Relaxed structures from a DFT study of Sn on Hf's site next to interstitial N in HfO2 (P21/c); at a 3-fold site of O

They can include metastable forms, forms that only their symmetry keeps from distorting, and reference structures, such as a clean host or a free molecule. Many lattices were held, and may come from another functional. Learned potentials proposed many of the starting structures, and made any amorphous part.

A supercell with the defect (31 Hf, 1 N, 64 O and 1 Sn atoms, net moment 1 μB), relaxed in r2SCAN:
97
Lattice="1.7293 0 -10.4475 9.3624 0 5.2101 -5.1136 -10.3633 0.0068" pbc="T T T"
N -1.406 -8.774 -9.464
O -0.575 -5.731 -8.773
Sn 2.587 -0.028 -8.77
O 4.392 -0.928 -8.593
O -1.488 -7.928 -8.439
O 1.039 -9.038 -7.927
O 1.086 -3.824 -7.91
O 1.557 -6.529 -7.716
O 1.504 -1.402 -7.689
O 3.361 -4.347 -7.007
O -1.84 -9.749 -6.811
Hf -0.006 -5.357 -6.757
Hf 5.088 -5.402 -6.759
Hf 5.12 -0.248 -6.7
Hf -2.847 -8.016 -6.386
Hf 2.184 -7.988 -6.3
Hf 2.211 -2.835 -6.265
Hf 7.299 -2.808 -6.325
O -1.159 -6.91 -6.059
O 3.912 -6.901 -6.041
O 3.97 -1.824 -6.031
O 5.685 -9.019 -5.477
O 0.617 -9.107 -5.311
O 0.619 -3.929 -5.308
O 5.737 -3.948 -5.336
O 1.121 -6.435 -5.105
O 6.269 -6.447 -5.137
O 1.11 -1.255 -5.098
O 6.234 -1.249 -5.11
O -2.193 -8.59 -4.398
O 2.933 -8.635 -4.408
O 2.925 -3.454 -4.37
O 7.965 -3.355 -4.389
Hf 4.677 -7.575 -4.169
Hf -0.456 -7.548 -4.134
Hf -0.458 -2.37 -4.112
Hf 4.669 -2.391 -4.124
Hf 9.723 -2.399 -4.145
Hf -3.336 -10.138 -3.726
Hf 1.759 -10.14 -3.686
Hf 1.753 -4.981 -3.677
Hf 6.899 -4.97 -3.717
O 3.48 -6.053 -3.437
O -1.633 -6.039 -3.407
O 3.5 -0.848 -3.435
O 8.606 -0.841 -3.429
O 5.329 -9.084 -2.781
O 0.181 -9.021 -2.708
O 0.171 -3.852 -2.698
O 5.312 -3.849 -2.722
O 0.664 -6.516 -2.49
O 5.772 -6.515 -2.534
O 0.679 -1.336 -2.489
O 5.796 -1.334 -2.499
O -2.637 -9.51 -1.771
O 2.486 -9.504 -1.786
O 2.494 -4.323 -1.787
O 7.593 -4.348 -1.781
Hf -0.913 -5.406 -1.5
Hf 4.236 -5.41 -1.547
Hf 4.216 -0.213 -1.522
Hf 9.315 -0.211 -1.514
Hf 1.308 -7.986 -1.081
Hf 1.322 -2.815 -1.086
Hf 6.438 -2.809 -1.092
O -2.09 -6.95 -0.772
O 3.041 -6.911 -0.836
O 3.044 -1.727 -0.809
O 8.171 -1.746 -0.82
O 4.884 -9.089 -0.168
O -0.264 -9.093 -0.092
O -0.261 -3.915 -0.095
O 4.871 -3.929 -0.122
O 0.252 -6.421 0.112
O 5.378 -6.433 0.068
O 0.21 -1.234 0.135
O 5.359 -1.249 0.1
O 2.06 -8.629 0.805
O 2.057 -3.446 0.816
O 7.169 -3.442 0.825
Hf 3.798 -7.552 1.03
Hf -1.308 -7.502 1.114
Hf 3.813 -2.399 1.074
Hf 0.879 -10.137 1.527
Hf 0.893 -4.957 1.532
Hf 6.008 -4.972 1.501
O 2.625 -6.038 1.78
O 7.734 -0.844 1.775
O 4.449 -9.035 2.423
O 4.438 -3.862 2.49
O 4.925 -6.528 2.678
O 4.951 -1.35 2.716
O 1.616 -9.505 3.419
O 6.721 -4.351 3.445
Hf 8.465 -0.197 3.677
Hf 5.521 -7.983 4.035
O 7.313 -1.747 4.384

A supercell with the defect (31 Hf, 1 N, 64 O and 1 Sn atoms, net moment 1 μB), relaxed in HSE06:
97
Lattice="1.7293 0 -10.4475 9.3624 0 5.2101 -5.1136 -10.3633 0.0068" pbc="T T T"
N -1.409 -8.794 -9.466
O -0.581 -5.738 -8.752
Sn 2.592 -0.039 -8.756
O 4.377 -0.961 -8.568
O -1.494 -7.937 -8.474
O 1.045 -9.04 -7.935
O 1.097 -3.825 -7.917
O 1.547 -6.528 -7.71
O 1.496 -1.399 -7.677
O 3.374 -4.327 -7.026
O -1.83 -9.74 -6.826
Hf -0.012 -5.355 -6.758
Hf 5.083 -5.401 -6.759
Hf 5.119 -0.253 -6.697
Hf -2.843 -8.022 -6.389
Hf 2.188 -7.988 -6.3
Hf 2.214 -2.838 -6.263
Hf 7.306 -2.809 -6.326
O -1.166 -6.905 -6.055
O 3.898 -6.879 -6.022
O 3.956 -1.805 -6.006
O 5.687 -9.003 -5.497
O 0.629 -9.108 -5.319
O 0.63 -3.926 -5.315
O 5.748 -3.942 -5.345
O 1.109 -6.438 -5.097
O 6.257 -6.442 -5.133
O 1.099 -1.255 -5.087
O 6.224 -1.251 -5.101
O 2.946 -8.655 -4.428
O -2.184 -8.605 -4.415
O 2.937 -3.474 -4.387
O 7.98 -3.372 -4.407
Hf 4.678 -7.578 -4.173
Hf -0.461 -7.549 -4.137
Hf -0.463 -2.367 -4.109
Hf 4.664 -2.39 -4.122
Hf 9.72 -2.396 -4.144
Hf -3.332 -10.136 -3.726
Hf 1.763 -10.139 -3.686
Hf 1.758 -4.984 -3.677
Hf 6.901 -4.966 -3.718
O -1.643 -6.056 -3.394
O 3.471 -6.072 -3.418
O 3.488 -0.865 -3.414
O 8.592 -0.862 -3.408
O 5.338 -9.093 -2.792
O 0.191 -9.023 -2.717
O 0.182 -3.855 -2.705
O 5.323 -3.852 -2.731
O 0.653 -6.514 -2.484
O 5.768 -6.518 -2.529
O 0.665 -1.335 -2.476
O 5.785 -1.332 -2.49
O -2.629 -9.494 -1.787
O 2.497 -9.486 -1.805
O 2.505 -4.307 -1.805
O 7.602 -4.329 -1.793
Hf -0.916 -5.407 -1.502
Hf 4.234 -5.413 -1.549
Hf 4.21 -0.213 -1.521
Hf 9.31 -0.21 -1.512
Hf 1.311 -7.987 -1.082
Hf 1.328 -2.819 -1.087
Hf 6.441 -2.808 -1.09
O -2.101 -6.937 -0.755
O 3.029 -6.894 -0.819
O 3.032 -1.71 -0.79
O 8.158 -1.725 -0.797
O 4.894 -9.087 -0.178
O -0.255 -9.09 -0.1
O -0.252 -3.911 -0.103
O 4.882 -3.926 -0.131
O 0.24 -6.42 0.119
O 5.364 -6.431 0.075
O 5.346 -1.249 0.109
O 0.2 -1.226 0.152
O 2.069 -8.645 0.786
O 2.069 -3.467 0.795
O 7.178 -3.455 0.811
Hf 3.793 -7.55 1.028
Hf -1.312 -7.498 1.113
Hf 3.809 -2.401 1.075
Hf 0.882 -10.135 1.527
Hf 0.897 -4.956 1.533
Hf 6.012 -4.971 1.499
O 2.614 -6.054 1.798
O 7.723 -0.858 1.794
O 4.461 -9.034 2.412
O 4.449 -3.865 2.481
O 4.915 -6.526 2.684
O 4.944 -1.349 2.725
O 1.625 -9.486 3.4
O 6.733 -4.335 3.428
Hf 8.46 -0.193 3.68
Hf 5.521 -7.981 4.029
O 7.304 -1.728 4.404

A supercell with the defect (31 Hf, 1 N, 64 O and 1 Sn atoms, net moment 1 μB), relaxed in PBEsol:
97
Lattice="1.7293 0 -10.4475 9.3624 0 5.2101 -5.1136 -10.3633 0.0068" pbc="T T T"
N -1.416 -8.746 -9.456
O -0.575 -5.73 -8.773
Sn 2.587 -0.021 -8.784
O 4.401 -0.92 -8.597
O -1.484 -7.917 -8.421
O 1.04 -9.035 -7.924
O 1.086 -3.822 -7.909
O 1.559 -6.528 -7.716
O 1.503 -1.403 -7.694
O 3.363 -4.348 -7.008
O -1.835 -9.746 -6.812
Hf -0.003 -5.361 -6.756
Hf 5.09 -5.408 -6.758
Hf 5.124 -0.25 -6.698
Hf -2.849 -8.02 -6.383
Hf 2.182 -7.993 -6.299
Hf 2.211 -2.839 -6.266
Hf 7.296 -2.814 -6.327
O -1.16 -6.908 -6.055
O 3.911 -6.903 -6.041
O 3.969 -1.822 -6.031
O 5.682 -9.025 -5.473
O 0.618 -9.109 -5.308
O 5.737 -3.95 -5.334
O 0.621 -3.929 -5.307
O 1.121 -6.435 -5.106
O 6.267 -6.448 -5.137
O 1.111 -1.254 -5.102
O 6.236 -1.25 -5.111
O -2.19 -8.591 -4.399
O 2.933 -8.634 -4.408
O 2.928 -3.453 -4.372
O 7.966 -3.356 -4.392
Hf 4.677 -7.571 -4.166
Hf -0.453 -7.543 -4.133
Hf -0.455 -2.366 -4.113
Hf 4.671 -2.386 -4.123
Hf 9.723 -2.395 -4.146
Hf -3.339 -10.133 -3.725
Hf 1.757 -10.137 -3.685
Hf 1.751 -4.977 -3.678
Hf 6.897 -4.968 -3.718
O 3.477 -6.054 -3.435
O -1.635 -6.041 -3.405
O 3.498 -0.848 -3.432
O 8.605 -0.84 -3.429
O 5.324 -9.076 -2.772
O 0.181 -9.021 -2.705
O 0.171 -3.853 -2.697
O 5.314 -3.849 -2.721
O 0.664 -6.517 -2.492
O 5.772 -6.514 -2.535
O 0.679 -1.338 -2.494
O 5.796 -1.335 -2.5
O -2.637 -9.512 -1.768
O 2.488 -9.505 -1.786
O 2.496 -4.325 -1.789
O 7.596 -4.349 -1.784
Hf -0.911 -5.413 -1.499
Hf 4.237 -5.415 -1.546
Hf 4.218 -0.218 -1.521
Hf 9.319 -0.213 -1.513
Hf 1.306 -7.991 -1.081
Hf 1.319 -2.821 -1.088
Hf 6.437 -2.814 -1.093
O -2.091 -6.951 -0.769
O 3.039 -6.913 -0.834
O 3.043 -1.729 -0.81
O 8.171 -1.747 -0.82
O 4.885 -9.09 -0.162
O -0.266 -9.094 -0.089
O -0.26 -3.919 -0.094
O 4.873 -3.93 -0.121
O 0.254 -6.422 0.111
O 5.376 -6.433 0.068
O 0.206 -1.243 0.124
O 5.36 -1.249 0.097
O 2.06 -8.629 0.806
O 2.059 -3.445 0.815
O 7.172 -3.443 0.822
Hf 3.8 -7.548 1.032
Hf -1.3 -7.5 1.115
Hf 3.816 -2.397 1.073
Hf 0.876 -10.134 1.526
Hf 0.891 -4.952 1.532
Hf 6.007 -4.968 1.501
O 2.624 -6.037 1.782
O 7.731 -0.845 1.774
O 4.447 -9.035 2.427
O 4.438 -3.863 2.491
O 4.924 -6.53 2.678
O 4.951 -1.352 2.713
O 1.617 -9.507 3.419
O 6.723 -4.352 3.443
Hf 8.465 -0.203 3.675
Hf 5.518 -7.987 4.04
O 7.31 -1.75 4.383

A supercell with the defect (31 Hf, 1 N, 64 O and 1 Sn atoms, net moment 1 μB), relaxed in RPBE:
97
Lattice="1.7293 0 -10.4475 9.3624 0 5.2101 -5.1136 -10.3633 0.0068" pbc="T T T"
N -1.406 -8.733 -9.449
O -0.552 -5.707 -8.819
Sn 2.574 -0.003 -8.804
O 4.415 -0.868 -8.641
O -1.472 -7.91 -8.395
O 1.035 -9.032 -7.918
O 1.073 -3.817 -7.9
O 1.573 -6.531 -7.724
O 1.518 -1.404 -7.71
O 3.336 -4.389 -6.969
O -1.866 -9.769 -6.776
Hf 0.001 -5.36 -6.757
Hf 5.093 -5.406 -6.76
Hf 5.112 -0.237 -6.708
Hf -2.854 -8.011 -6.369
Hf 2.183 -7.991 -6.299
Hf 2.211 -2.83 -6.268
Hf 7.289 -2.807 -6.325
O -1.147 -6.922 -6.062
O 3.943 -6.948 -6.079
O 4 -1.862 -6.078
O 5.688 -9.054 -5.436
O 0.601 -9.107 -5.304
O 5.723 -3.961 -5.324
O 0.606 -3.935 -5.301
O 6.287 -6.454 -5.141
O 1.139 -6.43 -5.116
O 1.125 -1.254 -5.115
O 6.246 -1.241 -5.125
O -2.215 -8.557 -4.358
O 2.907 -8.595 -4.369
O 2.901 -3.411 -4.337
O 7.932 -3.314 -4.35
Hf 4.676 -7.572 -4.163
Hf -0.452 -7.544 -4.129
Hf -0.454 -2.373 -4.119
Hf 4.675 -2.392 -4.128
Hf 9.723 -2.403 -4.148
Hf -3.339 -10.141 -3.724
Hf 1.755 -10.142 -3.687
Hf 1.75 -4.978 -3.679
Hf 6.902 -4.977 -3.717
O 3.503 -6.013 -3.476
O 3.526 -0.815 -3.473
O 8.633 -0.8 -3.471
O -1.612 -6.003 -3.433
O 5.31 -9.067 -2.758
O 0.169 -9.018 -2.698
O 0.154 -3.847 -2.69
O 5.299 -3.845 -2.713
O 0.681 -6.519 -2.5
O 5.78 -6.513 -2.538
O 0.698 -1.341 -2.507
O 5.813 -1.34 -2.512
O 2.469 -4.361 -1.752
O 7.577 -4.387 -1.756
O -2.656 -9.547 -1.739
O 2.463 -9.545 -1.749
Hf -0.911 -5.405 -1.5
Hf 4.237 -5.407 -1.545
Hf 4.223 -0.215 -1.526
Hf 9.323 -0.211 -1.518
Hf 1.308 -7.988 -1.082
Hf 1.318 -2.815 -1.086
Hf 6.437 -2.813 -1.095
O 3.067 -6.952 -0.872
O 8.197 -1.786 -0.861
O -2.066 -6.982 -0.808
O 3.068 -1.764 -0.848
O -0.277 -9.1 -0.084
O 4.869 -9.096 -0.148
O -0.273 -3.923 -0.086
O 4.857 -3.934 -0.112
O 0.274 -6.42 0.102
O 5.392 -6.432 0.062
O 0.222 -1.248 0.11
O 5.377 -1.247 0.087
O 2.036 -8.592 0.844
O 2.034 -3.406 0.853
O 7.149 -3.412 0.853
Hf 3.801 -7.554 1.034
Hf -1.291 -7.503 1.106
Hf 3.813 -2.394 1.073
Hf 0.877 -10.141 1.527
Hf 0.891 -4.955 1.534
Hf 6.004 -4.972 1.504
O 2.649 -6 1.745
O 7.756 -0.814 1.737
O 4.429 -9.034 2.444
O 4.421 -3.857 2.5
O 4.94 -6.535 2.672
O 4.959 -1.353 2.702
O 1.597 -9.547 3.458
O 6.694 -4.384 3.481
Hf 8.468 -0.206 3.674
Hf 5.523 -7.99 4.045
O 7.331 -1.789 4.346
